Relaxed point defects in MgHg3Te4 (P-43m)

Each is one defect in a periodic cell, named by the atoms that it adds and removes. Nearby atoms may have rearranged, and its site needn't be the most stable one. Unless it was free, the lattice is the bulk crystal's, which may come from another functional.

One interstitial Te atom (Hg18Mg6Te25, charge -1, atomic moments summing to 0.6 μB), loosely relaxed in r2SCAN+rVV10:
49
Lattice="6.5039 -6.5039 6.5039 6.5039 -6.5039 -6.5039 6.5039 13.0078 0" pbc="T T T"
Te 8.106 -4.756 -4.851
Te 11.423 -1.44 -4.831
Te 11.466 4.98 -4.828
Hg 9.656 -6.443 -3.262
Hg 6.622 -3.072 -3.161
Hg 9.669 0.089 -3.238
Hg 13.031 3.344 -3.185
Hg 9.812 6.557 -3.206
Te 4.995 1.951 -1.902
Te 11.401 -4.854 -1.648
Te 4.946 -4.788 -1.612
Te 11.354 1.689 -1.588
Te 8.202 -8.127 -1.495
Te 8.034 -1.381 -1.476
Te 14.624 -1.788 -1.397
Te 8.163 5.178 -1.432
Te 3.002 -0.59 -1.135
Te 7.411 10.077 -0.941
Hg 9.988 -9.84 -0.067
Mg 6.487 -6.482 -0.054
Hg 9.889 -3.077 -0.127
Mg 5.995 0.045 -0.137
Mg 12.991 0.041 -0.075
Mg 13.044 -6.388 -0.002
Mg 0.403 -0.256 -0.031
Hg 9.601 3.19 0.012
Mg 6.438 6.826 0.029
Hg 16.581 -3.392 0.069
Hg 3.481 3.234 0.053
Hg 9.969 9.331 0.505
Te 7.978 -4.63 1.397
Te 7.815 1.572 1.466
Te 14.729 1.557 1.48
Te 11.476 -8.072 1.551
Te 14.63 -4.752 1.621
Te 11.348 -1.42 1.588
Te 11.34 4.924 1.552
Te 4.92 -1.68 1.858
Te 8.118 7.889 2.036
Hg 9.572 -6.364 2.737
Hg 13.141 3.34 2.919
Hg 13.218 -2.842 3.212
Hg 9.424 0.023 3.168
Hg 6.54 3.347 3.229
Hg 6.55 -3.294 3.509
Hg 9.844 6.242 3.57
Te 11.278 1.516 4.64
Te 8.137 -1.622 5.047
Te 11.616 7.857 5.027

One interstitial Te atom (Hg18Mg6Te25, charge +1, atomic moments summing to 0.6 μB), loosely relaxed in r2SCAN+rVV10:
49
Lattice="6.5039 -6.5039 6.5039 6.5039 -6.5039 -6.5039 6.5039 13.0078 0" pbc="T T T"
Mg 6.53 -6.466 -6.317
Te 11.419 -1.54 -4.8
Te 11.36 4.913 -4.792
Te 8.075 -4.719 -4.747
Hg 9.681 -6.446 -3.239
Hg 13.046 -3.167 -3.204
Hg 9.77 0.089 -3.232
Hg 13.041 3.332 -3.209
Hg 9.672 6.438 -3.155
Hg 6.576 -3.068 -3.028
Te 5.017 1.756 -1.705
Te 4.866 -4.854 -1.646
Te 11.426 -4.883 -1.631
Te 11.441 1.649 -1.589
Te 8.167 -8.101 -1.537
Te 8.131 -1.395 -1.495
Te 8.08 4.914 -1.466
Te 14.64 -1.701 -1.428
Te 2.532 -0.206 -1.368
Te 7.576 10.494 -1.084
Hg 9.852 -9.848 -0.113
Mg 6.497 -6.452 -0.065
Hg 9.878 -3.132 -0.15
Mg 13.044 -6.427 -0.01
Hg 16.422 -3.366 0.035
Mg 13.03 0.043 -0.004
Hg 9.756 3.181 0.017
Mg 6.427 0.143 0.055
Hg 3.42 3.218 0.094
Mg 6.471 6.577 0.066
Hg 10.079 9.318 0.514
Te 7.968 -4.597 1.391
Te 11.526 -8.2 1.51
Te 11.365 4.97 1.548
Te 14.636 -4.855 1.627
Te 11.388 -1.518 1.593
Te 14.721 1.578 1.567
Te 4.916 -1.557 1.715
Te 8.089 1.655 1.673
Te 8.105 7.948 1.888
Hg 9.677 -6.438 2.412
Hg 12.932 3.187 2.924
Hg 13.145 -3.037 3.12
Hg 9.633 -0.072 3.241
Hg 6.549 -3.143 3.4
Hg 9.799 6.304 3.466
Te 11.387 1.526 4.811
Te 5.024 -4.99 4.889
Te 8.18 -1.618 5.043

One interstitial Te atom (Hg18Mg6Te25, charge +3, atomic moments summing to 0.6 μB), relaxed in r2SCAN+rVV10:
49
Lattice="6.5039 -6.5039 6.5039 6.5039 -6.5039 -6.5039 6.5039 13.0078 0" pbc="T T T"
Te 11.326 4.888 -4.963
Te 7.942 -4.799 -4.852
Hg 12.862 3.063 -3.59
Hg 6.803 3.423 -3.379
Hg 9.892 0.14 -3.317
Hg 9.767 6.5 -3.299
Hg 6.249 -3.014 -2.969
Hg 9.581 -6.458 -2.302
Te 8.333 -1.681 -1.757
Te 4.952 1.659 -1.664
Te 11.524 -4.758 -1.56
Te 14.541 -1.641 -1.634
Te 11.472 1.63 -1.605
Te 14.36 4.659 -1.601
Te 8.188 4.934 -1.568
Te 11.392 8.045 -1.596
Te 17.77 1.558 -1.535
Mg 6.717 -0.178 -0.2
Hg 3.149 3.965 -0.152
Hg 9.719 9.759 -0.104
Mg 12.955 -6.543 0.014
Hg 16.177 -3.245 -0.042
Mg 12.973 -0.05 0.008
Hg 9.849 3.281 -0.037
Mg 12.959 6.433 0.034
Mg 6.516 6.508 -0.035
Hg 9.782 -3.218 0.089
Hg 16.14 3.232 0.076
Te 4.053 0.923 1.067
Te 8.174 1.546 1.435
Te 8.146 -4.954 1.544
Te 8.192 8.052 1.539
Te 11.341 -8.139 1.586
Te 14.612 -4.964 1.58
Te 4.981 -1.726 1.577
Te 14.563 1.547 1.637
Te 4.982 4.9 1.63
Te 11.409 -1.631 1.677
Te 11.391 4.867 1.672
Hg 6.717 3.184 3.086
Hg 9.875 0.175 3.163
Hg 9.753 -6.528 3.303
Hg 12.991 3.197 3.25
Hg 9.715 6.427 3.255
Hg 6.655 -3.676 3.472
Te 7.928 -1.451 4.615
Te 11.388 1.633 4.95
Te 14.587 4.9 4.876
Mg 12.98 6.478 6.485

Te in place of one Hg atom (Hg17Mg6Te25, charge -2), loosely relaxed in r2SCAN+rVV10:
48
Lattice="6.5039 -6.5039 6.5039 6.5039 -6.5039 -6.5039 6.5039 13.0078 0" pbc="T T T"
Te 11.63 4.614 -5.103
Te 8.012 -4.644 -4.979
Hg 10.051 6.521 -3.847
Hg 9.591 -6.227 -3.377
Hg 12.936 -3.269 -3.177
Hg 9.705 -0.138 -3.229
Hg 6.671 3.19 -3.136
Hg 12.889 3.289 -2.859
Te 5.633 -4.946 -2.593
Te 7.874 -1.724 -1.862
Te 8.298 5.034 -1.79
Te 4.891 1.554 -1.723
Te 8.183 -7.998 -1.568
Te 14.691 -1.627 -1.634
Te 17.839 1.57 -1.59
Te 11.313 -4.843 -1.531
Te 11.257 1.524 -1.469
Te 10.36 7.829 -0.448
Hg 16.286 -3.416 -0.155
Mg 6.403 -6.35 -0.147
Hg 9.646 -2.922 -0.145
Mg 6.61 0.024 -0.119
Hg 3.355 3.239 -0.07
Hg 9.953 -9.504 0.025
Mg 12.979 -6.509 -0.043
Mg 13.075 -0.012 -0.015
Mg 0.094 0.054 -0.036
Hg 9.716 3.451 0.049
Mg 6.727 6.515 0.038
Hg 3.297 -2.54 0.118
Te 8.063 -4.752 1.478
Te 14.673 1.703 1.492
Te 14.66 -4.937 1.557
Te 11.522 -1.694 1.578
Te 8.1 1.69 1.578
Te 4.985 4.911 1.563
Te 11.724 -8.229 1.721
Te 11.577 4.825 1.669
Te 5.084 -1.338 1.824
Te 7.96 8.248 1.828
Hg 9.906 -6.425 2.715
Hg 9.781 -0.049 3.022
Hg 9.765 6.5 3.059
Hg 6.526 -3.336 3.371
Hg 13.11 3.142 3.412
Te 8.187 -7.887 4.7
Te 8.184 -1.542 4.85
Te 11.475 1.406 4.853

Te in place of one Hg atom (Hg17Mg6Te25, charge -1, atomic moments summing to 0.6 μB), relaxed in r2SCAN+rVV10:
48
Lattice="6.5039 -6.5039 6.5039 6.5039 -6.5039 -6.5039 6.5039 13.0078 0" pbc="T T T"
Mg 12.813 6.681 -6.287
Te 8.209 1.535 -4.947
Te 11.277 4.885 -4.809
Te 11.408 -1.467 -4.745
Te 6.62 -4.425 -4.11
Hg 12.968 3.243 -3.274
Hg 12.976 -3.296 -3.248
Hg 9.989 -6.568 -3.096
Hg 9.712 6.548 -3.062
Hg 9.614 0.007 -2.964
Te 8.019 -8.004 -1.65
Te 7.86 -1.718 -1.737
Te 4.982 1.648 -1.668
Te 4.785 -4.713 -1.558
Te 14.584 -1.593 -1.607
Te 17.8 1.7 -1.563
Te 7.993 4.86 -1.6
Te 11.395 -4.811 -1.453
Te 11.39 1.655 -1.531
Hg 3.507 3.554 -0.117
Hg 9.736 -9.478 0.029
Mg 6.393 -6.376 -0.034
Hg 16.279 -3.233 -0.049
Hg 3.12 -3.06 0.023
Hg 9.593 -2.999 -0.029
Mg 6.547 -0.017 -0.02
Mg 13.016 0.029 0.038
Hg 9.716 3.336 0.035
Mg 6.48 6.543 0.028
Mg 12.935 -6.552 0.104
Te 2.376 1.151 1.028
Te 8.196 -4.946 1.555
Te 5.02 -1.694 1.646
Te 11.384 -1.575 1.629
Te 8.107 1.614 1.621
Te 14.703 1.616 1.565
Te 11.407 4.941 1.616
Te 8.106 8.142 1.622
Te 11.431 -8.163 1.806
Hg 13.064 -3.33 3.079
Hg 6.578 -3.445 3.245
Hg 13.118 3.245 3.176
Hg 9.723 0.011 3.315
Hg 9.76 6.528 3.276
Hg 9.717 -6.548 3.36
Te 8.041 -1.617 4.908
Te 11.429 1.638 4.861
Te 14.38 4.993 4.947

Te in place of one Hg atom (Hg17Mg6Te25, charge +3, atomic moments summing to 0.6 μB), loosely relaxed in r2SCAN+rVV10:
48
Lattice="6.5039 -6.5039 6.5039 6.5039 -6.5039 -6.5039 6.5039 13.0078 0" pbc="T T T"
Te 8.271 -4.888 -4.904
Te 11.434 4.841 -4.894
Hg 9.907 0.15 -3.431
Hg 9.62 6.324 -3.43
Te 6.506 -3.256 -3.275
Hg 13.001 3.159 -3.278
Hg 9.89 -6.642 -3.108
Te 11.505 -4.944 -1.605
Te 8.266 -1.607 -1.63
Te 14.623 -1.623 -1.596
Te 4.942 1.638 -1.623
Te 11.406 1.592 -1.576
Te 8.117 4.892 -1.573
Te 14.599 4.854 -1.625
Te 11.262 8.11 -1.642
Hg 16.127 3.02 -0.147
Hg 3.395 3.449 -0.132
Mg 6.54 -6.512 -0.032
Mg 13.079 -6.532 0.042
Hg 16.271 -3.258 -0.038
Mg 6.486 -0.002 -0.022
Mg 13.012 -0.028 -0.009
Mg 19.457 0.012 0.034
Hg 9.763 3.24 0.003
Mg 6.504 6.522 -0.016
Hg 9.922 -3.386 0.067
Hg 9.595 9.883 0.076
Te 11.377 4.946 1.543
Te 11.258 -8.147 1.611
Te 8.117 -4.9 1.574
Te 14.606 -4.857 1.609
Te 4.916 -1.63 1.575
Te 11.377 -1.582 1.612
Te 8.147 1.549 1.557
Te 14.542 1.619 1.643
Te 4.989 4.867 1.642
Te 8.145 8.069 1.607
Hg 6.522 -3.27 3.24
Hg 13.035 -3.177 3.216
Hg 6.636 3.199 3.23
Hg 12.887 3.289 3.214
Hg 9.771 0.037 3.273
Hg 9.745 6.442 3.266
Hg 9.645 -6.375 3.412
Te 4.927 -4.923 4.851
Te 8.095 -1.603 4.863
Te 11.404 1.613 4.897
Te 14.526 4.925 4.888

Te in place of one Hg atom (Hg35Mg12Te49, charge +2), relaxed in r2SCAN+rVV10:
96
Lattice="6.5039 13.0078 6.5039 6.5039 6.5039 -13.0078 -6.5039 13.0078 -6.5039" pbc="T T T"
Mg 0.019 19.541 -19.449
Hg 3.358 19.398 -16.141
Te 4.92 14.584 -14.555
Te 1.573 17.88 -14.623
Te 4.919 27.64 -14.57
Mg -0.036 19.511 -13.051
Mg 6.507 12.934 -12.958
Hg -3.219 16.253 -12.999
Hg 3.284 16.295 -13.021
Hg 3.341 22.605 -12.862
Te 4.738 11.422 -11.369
Te 1.614 14.63 -11.442
Te 8.064 14.663 -11.443
Te -1.618 17.921 -11.404
Te 4.889 17.948 -11.417
Te 1.534 21.093 -11.394
Te 4.867 24.418 -11.374
Hg 0.004 16.272 -9.794
Hg 6.506 16.354 -9.767
Hg 3.248 19.545 -9.755
Hg 6.5 22.761 -9.756
Hg 6.503 29.188 -9.755
Te 6.51 9.725 -9.738
Hg -0.003 22.74 -9.666
Hg 3.226 26.071 -9.737
Hg 3.123 13.217 -9.562
Te -1.598 14.609 -8.15
Te 8.139 24.431 -8.156
Te 1.531 11.407 -8.13
Te 8.283 11.414 -8.145
Te 4.96 14.666 -8.078
Te 1.623 17.887 -8.144
Te 8.134 17.934 -8.111
Te 4.896 21.124 -8.112
Te 1.624 24.408 -8.109
Te 4.917 27.593 -8.078
Te 4.686 8.112 -8.029
Hg -3.106 16.464 -6.708
Hg 9.664 22.628 -6.658
Mg 6.505 12.935 -6.551
Mg -0.056 12.988 -6.497
Hg 3.252 16.296 -6.491
Hg 9.724 16.274 -6.493
Mg 0.045 19.462 -6.49
Mg 6.492 19.505 -6.508
Hg 3.238 22.742 -6.499
Mg 6.528 25.962 -6.488
Hg 3.096 9.975 -6.308
Te -4.689 14.621 -4.956
Te 1.615 14.584 -4.954
Te 1.587 8.093 -4.898
Te -1.612 11.345 -4.889
Te 8.089 14.581 -4.946
Te -1.542 17.878 -4.869
Te 4.902 17.903 -4.887
Te 11.429 17.88 -4.893
Te 1.59 21.128 -4.888
Te 8.057 21.141 -4.897
Te 4.855 24.423 -4.898
Te 4.936 11.422 -4.831
Hg 9.647 19.406 -3.378
Hg -3.201 6.57 -3.27
Hg 6.498 16.222 -3.282
Hg 3.262 19.541 -3.284
Hg 6.385 22.759 -3.254
Hg 3.205 26.042 -3.261
Hg 3.285 6.555 -3.249
Hg -0.007 9.714 -3.222
Hg 3.244 13.066 -3.234
Hg 0.125 16.221 -3.248
Hg 0.022 22.789 -3.219
Te 1.567 4.922 -1.679
Te 4.912 8.079 -1.551
Te 1.615 11.395 -1.642
Te -1.551 14.616 -1.607
Te 4.915 14.611 -1.593
Te 1.644 17.909 -1.621
Te 8.115 17.854 -1.622
Te 4.878 21.107 -1.58
Te 1.602 24.449 -1.58
Hg 3.264 9.793 -0.026
Mg 0.043 12.998 -0.008
Mg 6.49 12.963 -0.001
Hg 3.274 16.259 -0.008
Mg -0.007 19.446 -0.008
Mg 6.53 19.493 -0.039
Hg 3.209 22.762 -0.012
Te 4.891 11.385 1.629
Te 1.613 14.637 1.599
Te 8.1 14.608 1.56
Te 4.896 17.937 1.583
Te 1.59 21.091 1.582
Hg 3.416 6.736 3.054
Hg 3.257 13.042 3.232
Hg 6.491 16.258 3.155
Te 4.96 14.599 4.878

Te in place of one Hg atom (Hg35Mg12Te49), relaxed in r2SCAN+rVV10:
96
Lattice="6.5039 13.0078 6.5039 6.5039 6.5039 -13.0078 -6.5039 13.0078 -6.5039" pbc="T T T"
Hg 3.198 13.068 -16.169
Hg 3.334 19.558 -16.128
Te 1.561 17.916 -14.671
Te 4.903 14.585 -14.528
Te 4.85 21.247 -14.514
Hg 3.094 23.103 -13.059
Mg -0.033 13.003 -12.971
Hg 3.261 16.372 -13.04
Mg -0.016 19.508 -13.015
Mg 6.464 19.526 -13.037
Mg 6.514 26.004 -12.987
Mg 6.418 6.578 -12.926
Te 1.71 14.564 -11.462
Te 1.632 21.156 -11.495
Te 4.766 11.412 -11.443
Te -1.6 17.921 -11.359
Te 4.856 17.972 -11.373
Te 4.861 24.461 -11.367
Te 6.066 8.971 -10.446
Hg 0.012 16.126 -9.874
Hg 6.489 16.24 -9.873
Hg 6.409 22.62 -9.886
Hg -0.017 22.659 -9.808
Hg 6.483 29.212 -9.827
Hg 9.725 19.526 -9.724
Hg 3.162 19.579 -9.72
Hg 3.239 26.087 -9.68
Hg -3.365 13.051 -9.628
Hg 3.232 13.094 -9.557
Hg 9.607 13.14 -9.4
Te 7.875 11.337 -8.293
Te 1.501 11.381 -8.173
Te 1.521 17.881 -8.18
Te 1.557 24.401 -8.163
Te 7.916 24.429 -8.231
Te -1.617 14.658 -8.099
Te 4.946 14.68 -8.056
Te 8.06 17.891 -8.145
Te 4.86 21.126 -8.08
Te 11.357 21.159 -8.107
Te 4.899 27.673 -8.059
Te 4.656 8.006 -7.997
Hg 9.621 22.887 -6.685
Hg -3.024 16.625 -6.594
Hg 3.251 3.368 -6.502
Hg -3.296 9.921 -6.525
Hg 3.232 10.009 -6.453
Mg -0.038 12.996 -6.507
Mg 6.585 12.989 -6.525
Hg 3.229 16.373 -6.534
Hg 9.782 16.368 -6.505
Mg -0.009 19.49 -6.499
Mg 6.488 19.498 -6.503
Hg 3.276 22.906 -6.517
Te -4.521 14.47 -5.231
Te 1.651 8.122 -4.981
Te 1.601 14.626 -4.962
Te 1.665 21.114 -4.98
Te 8.151 21.109 -4.963
Te 8.155 14.635 -4.932
Te 4.854 17.948 -4.862
Te -1.6 11.401 -4.842
Te 4.927 11.484 -4.832
Te 11.344 17.964 -4.802
Te 4.853 24.48 -4.811
Te -1.623 18.089 -4.734
Hg 6.375 16.108 -3.354
Hg 6.454 22.645 -3.377
Hg 0.028 22.712 -3.394
Hg -0.035 9.606 -3.304
Hg -0.077 16.178 -3.342
Hg 3.227 6.556 -3.231
Hg 3.15 13.029 -3.213
Hg 3.204 19.559 -3.171
Hg 9.514 19.389 -3.147
Te 1.557 4.883 -1.678
Te 1.501 11.367 -1.653
Te 1.534 17.885 -1.652
Te 4.877 8.124 -1.574
Te 4.824 14.598 -1.567
Te 7.895 17.778 -1.58
Te -1.539 21.202 -1.554
Te 4.86 21.18 -1.569
Te 1.446 24.416 -1.617
Mg 0.049 6.45 0.047
Hg 3.206 9.833 -0.026
Mg 6.489 12.99 -0.013
Hg 3.24 16.382 -0.005
Mg 6.444 19.528 0.017
Te 1.631 14.599 1.544
Te 1.655 8.094 1.598
Te 4.865 11.42 1.608
Te 8.131 14.602 1.556
Te 1.644 21.137 1.569
Te 4.852 17.959 1.674
Hg 6.467 16.174 3.159

Te in place of one Hg atom (Hg35Mg12Te49, charge +1, atomic moments summing to 0.6 μB), relaxed in r2SCAN+rVV10:
96
Lattice="6.5039 13.0078 6.5039 6.5039 6.5039 -13.0078 -6.5039 13.0078 -6.5039" pbc="T T T"
Hg 0.005 16.236 -16.238
Te 1.579 17.981 -14.681
Te 4.825 21.129 -14.626
Te 4.907 27.656 -14.589
Te 4.867 14.59 -14.541
Hg 3.208 16.359 -13.055
Hg 3.359 9.838 -12.986
Mg 6.49 12.938 -12.966
Mg -0.09 19.514 -13.045
Mg 6.485 25.979 -13.019
Hg 3.322 22.847 -12.92
Te 1.634 14.612 -11.464
Te 1.553 21.157 -11.497
Te -1.575 17.869 -11.374
Te 4.88 17.935 -11.42
Te 5.024 11.294 -11.26
Te 4.948 24.434 -11.309
Hg 3.341 13.058 -9.845
Hg 3.216 19.593 -9.844
Hg 3.22 26.09 -9.775
Hg 0.056 16.188 -9.748
Hg 6.471 16.321 -9.727
Hg 0.01 22.72 -9.734
Hg 6.57 22.725 -9.684
Te 6.902 9.28 -9.301
Te 1.554 11.505 -8.221
Te 1.603 17.947 -8.175
Te 1.6 24.427 -8.153
Te 8.283 11.58 -8.102
Te -1.631 14.616 -8.125
Te 4.886 14.644 -8.106
Te 8.112 17.952 -8.137
Te 4.86 21.121 -8.126
Te 8.168 24.424 -8.109
Te 4.9 27.617 -8.1
Te 4.597 8.057 -7.983
Hg -3.146 16.524 -6.726
Hg 3.281 3.294 -6.515
Mg -0.039 13.003 -6.507
Mg 6.46 12.995 -6.524
Hg 3.227 16.338 -6.54
Hg 9.726 16.309 -6.518
Mg -0.001 19.485 -6.506
Mg 6.475 19.519 -6.525
Mg 12.967 19.505 -6.517
Hg 3.248 22.811 -6.527
Mg 6.508 25.983 -6.516
Hg 3.03 10.02 -6.403
Te -4.715 14.586 -5.118
Te 1.583 14.649 -4.961
Te 8.072 21.196 -4.978
Te 1.593 8.103 -4.93
Te -1.54 11.297 -4.905
Te 4.903 11.406 -4.87
Te 8.085 14.625 -4.95
Te -1.568 17.896 -4.869
Te 4.894 17.911 -4.899
Te 11.4 17.901 -4.889
Te 1.588 21.151 -4.938
Te 4.881 24.424 -4.894
Hg -3.174 12.946 -3.356
Hg 9.605 19.474 -3.414
Hg -3.254 6.575 -3.28
Hg 3.317 6.564 -3.306
Hg 3.242 13.09 -3.307
Hg 6.482 16.238 -3.269
Hg 3.231 19.554 -3.312
Hg 3.213 26.059 -3.3
Hg 0.025 9.648 -3.165
Hg 0.036 16.194 -3.189
Hg 6.456 22.742 -3.243
Hg 0.022 22.779 -3.249
Te 1.551 4.966 -1.729
Te 1.597 11.451 -1.67
Te 4.886 8.121 -1.576
Te 4.88 14.625 -1.606
Te 1.61 17.93 -1.641
Te 8.103 17.884 -1.638
Te 4.87 21.111 -1.612
Te 1.604 24.445 -1.623
Hg 3.238 9.848 -0.044
Mg -0.034 13.022 -0.047
Mg 6.477 12.981 -0.026
Hg 3.26 16.311 -0.014
Mg 6.5 19.498 -0.044
Hg 3.217 22.786 -0.026
Te 1.536 8.199 1.536
Te 1.584 14.644 1.548
Te 8.094 14.628 1.535
Te 4.887 11.406 1.621
Te 4.89 17.938 1.6
Te 1.576 21.129 1.572
Hg 3.376 6.768 3.027
Hg 3.224 13.07 3.196
Hg 6.471 16.216 3.186
Te 4.887 14.622 4.882

One interstitial Mg atom (Hg18Mg7Te24), relaxed in r2SCAN+rVV10:
49
Lattice="6.5039 -6.5039 6.5039 6.5039 -6.5039 -6.5039 6.5039 13.0078 0" pbc="T T T"
Mg 6.556 -6.431 -6.469
Te 8.33 -4.93 -4.89
Te 11.5 4.909 -4.837
Hg 6.552 -3.341 -3.36
Hg 9.749 -0.118 -3.433
Hg 12.956 3.114 -3.261
Hg 9.794 6.482 -3.232
Hg 6.46 3.206 -3.135
Hg 9.319 -6.752 -2.683
Hg 13.246 -2.619 -2.598
Te 11.381 -4.833 -1.915
Te 8.175 -1.715 -1.725
Te 4.933 -4.88 -1.599
Te 11.308 1.461 -1.649
Te 8.108 4.904 -1.62
Te 4.865 1.62 -1.411
Te 14.296 4.474 -1.194
Te 15.109 -1.128 -1.112
Hg 2.82 3.708 -0.176
Mg 12.878 -6.385 -0.123
Hg 9.819 -3.314 -0.093
Hg 3.287 -3.146 -0.082
Mg 6.669 -0.135 -0.117
Hg 9.645 3.123 -0.084
Mg 6.466 6.433 0.015
Hg 9.908 -9.893 0.131
Hg 16.362 -3.361 0.126
Mg 12.974 0.088 0.125
Mg 12.927 6.492 0.111
Te 8.114 8.139 1.526
Te 11.442 -8.057 1.619
Te 8.163 -4.897 1.589
Te 14.533 -4.907 1.599
Te 11.394 -1.673 1.607
Te 4.788 -1.395 1.568
Te 7.877 1.725 1.613
Te 4.943 4.656 1.597
Te 11.286 4.802 1.598
Mg 4.763 1.747 1.691
Te 14.616 1.638 1.761
Hg 6.402 -3.209 3.018
Hg 9.739 0.131 3.008
Hg 9.799 6.581 3.135
Hg 9.798 -6.469 3.33
Hg 12.954 3.289 3.301
Te 7.847 -1.315 4.549
Te 4.992 -4.839 4.845
Te 8.065 -8.055 4.886
Te 11.366 1.548 4.888

One interstitial Mg atom (Hg18Mg7Te24, charge +1, atomic moments summing to 0.6 μB), loosely relaxed in r2SCAN+rVV10:
49
Lattice="6.5039 -6.5039 6.5039 6.5039 -6.5039 -6.5039 6.5039 13.0078 0" pbc="T T T"
Mg 6.552 -6.447 -6.479
Te 8.255 -4.888 -4.875
Te 11.48 4.927 -4.846
Hg 9.742 -0.036 -3.372
Hg 6.486 -3.292 -3.297
Hg 12.946 3.151 -3.234
Hg 6.475 3.251 -3.157
Hg 9.791 6.498 -3.234
Hg 9.436 -6.789 -2.947
Hg 13.264 -2.892 -2.9
Te 11.363 -4.864 -1.799
Te 8.172 -1.687 -1.709
Te 4.906 -4.873 -1.58
Te 11.313 1.524 -1.607
Te 8.101 4.93 -1.61
Te 4.878 1.616 -1.458
Te 14.878 -1.334 -1.326
Te 14.405 4.636 -1.319
Hg 2.949 3.516 -0.244
Mg 6.642 -0.116 -0.113
Hg 9.679 3.222 -0.054
Mg 12.919 -6.402 -0.04
Hg 9.768 -3.281 -0.042
Hg 3.226 -3.2 -0.044
Mg 6.478 6.468 0.024
Hg 16.357 -3.295 0.111
Mg 12.96 0.062 0.1
Hg 16.361 3.148 0.118
Mg 12.939 6.517 0.1
Te 11.414 -8.061 1.628
Te 8.141 -4.883 1.618
Te 14.561 -4.865 1.614
Te 11.379 -1.658 1.619
Te 4.822 -1.446 1.565
Te 7.935 1.687 1.603
Te 4.901 4.736 1.597
Te 11.329 4.834 1.621
Te 8.105 8.131 1.591
Te 14.613 1.615 1.704
Mg 4.754 1.76 1.757
Hg 6.437 -3.203 3.104
Hg 9.764 0.106 3.103
Hg 9.825 6.59 3.191
Hg 9.764 -6.487 3.316
Hg 12.978 3.264 3.284
Te 7.92 -1.373 4.674
Te 4.969 -4.839 4.88
Te 11.375 1.583 4.908
Te 14.575 4.931 4.894

One interstitial Mg atom (Hg36Mg13Te48, charge +2), relaxed in r2SCAN+rVV10:
97
Lattice="6.5039 13.0078 6.5039 6.5039 6.5039 -13.0078 -6.5039 13.0078 -6.5039" pbc="T T T"
Te 1.571 21.127 -17.899
Hg -0.041 16.256 -16.215
Hg 3.244 19.533 -16.147
Te 4.871 14.578 -14.579
Te 1.607 17.871 -14.596
Te 4.885 27.621 -14.53
Hg 3.265 16.263 -12.967
Mg 0.011 19.473 -12.98
Mg 6.476 19.471 -12.976
Mg 6.514 25.977 -12.983
Hg 3.268 22.701 -12.937
Te 4.868 11.397 -11.437
Te 1.62 14.568 -11.397
Te -1.675 17.916 -11.4
Te 4.872 17.9 -11.354
Te 1.594 21.084 -11.37
Te 8.078 21.114 -11.405
Te 4.884 24.402 -11.38
Te 8.07 27.617 -11.362
Hg 0.237 16.508 -9.97
Hg 6.511 16.259 -9.759
Hg 3.252 26.033 -9.755
Hg 0.028 9.766 -9.706
Hg 3.308 13.031 -9.723
Hg 9.757 13.076 -9.744
Hg 3.26 19.542 -9.694
Hg 9.693 19.567 -9.708
Hg 0.015 22.747 -9.728
Hg 6.503 22.77 -9.746
Hg 6.295 9.98 -9.53
Te 4.902 8.05 -8.099
Te 1.671 11.384 -8.11
Te 8.192 11.389 -8.083
Te -1.537 14.619 -8.084
Te 4.958 14.592 -8.086
Te 8.09 17.905 -8.103
Te 4.92 21.125 -8.08
Te 11.377 21.123 -8.08
Te 1.616 24.41 -8.112
Te 8.099 24.421 -8.105
Te 4.892 27.599 -8.077
Te 1.654 17.891 -8.037
Hg 3.321 9.76 -6.496
Mg -3.248 13.011 -6.505
Mg 0.108 12.968 -6.476
Mg 6.547 12.962 -6.484
Hg 3.32 16.2 -6.47
Hg 9.698 16.292 -6.467
Hg -3.222 16.38 -6.483
Mg 0 19.492 -6.476
Mg 6.483 19.481 -6.479
Mg 12.914 19.481 -6.476
Hg 9.689 22.743 -6.506
Hg 3.257 22.787 -6.528
Mg 6.478 25.983 -6.477
Te 1.628 8.101 -4.934
Te -1.586 11.378 -4.87
Te 4.924 11.386 -4.869
Te 1.623 14.621 -4.869
Te 8.097 14.611 -4.878
Te 4.89 17.893 -4.86
Te 11.366 17.884 -4.851
Te 1.659 21.091 -4.903
Te 8.071 21.117 -4.887
Te 4.899 24.375 -4.861
Te -1.587 17.916 -4.828
Hg -0.214 22.534 -3.453
Hg 3.317 13.05 -3.264
Hg 9.704 19.52 -3.265
Hg 3.273 26.061 -3.342
Hg -0.038 3.251 -3.208
Hg 3.265 6.574 -3.202
Hg 0.04 16.265 -3.215
Hg 6.504 16.254 -3.226
Hg 3.266 19.495 -3.2
Hg 0.207 9.553 -3.038
Te 1.614 4.899 -1.622
Te 4.914 8.125 -1.554
Te 1.634 11.453 -1.606
Te -1.577 14.618 -1.582
Te 4.929 14.6 -1.565
Te 1.631 17.893 -1.57
Te 8.102 17.91 -1.591
Te 4.918 21.113 -1.585
Te 1.57 24.407 -1.617
Mg 0.031 6.489 0.016
Hg 3.255 9.803 0.013
Mg 6.529 12.973 0.025
Hg 3.262 16.221 0.023
Hg 9.727 16.232 -0.023
Mg 6.483 19.477 0.03
Hg 3.217 22.656 0.008
Te 1.615 8.127 1.6
Te 4.864 11.453 1.649
Te 8.076 14.639 1.625
Te 4.88 17.884 1.631
Hg 3.24 19.497 3.24
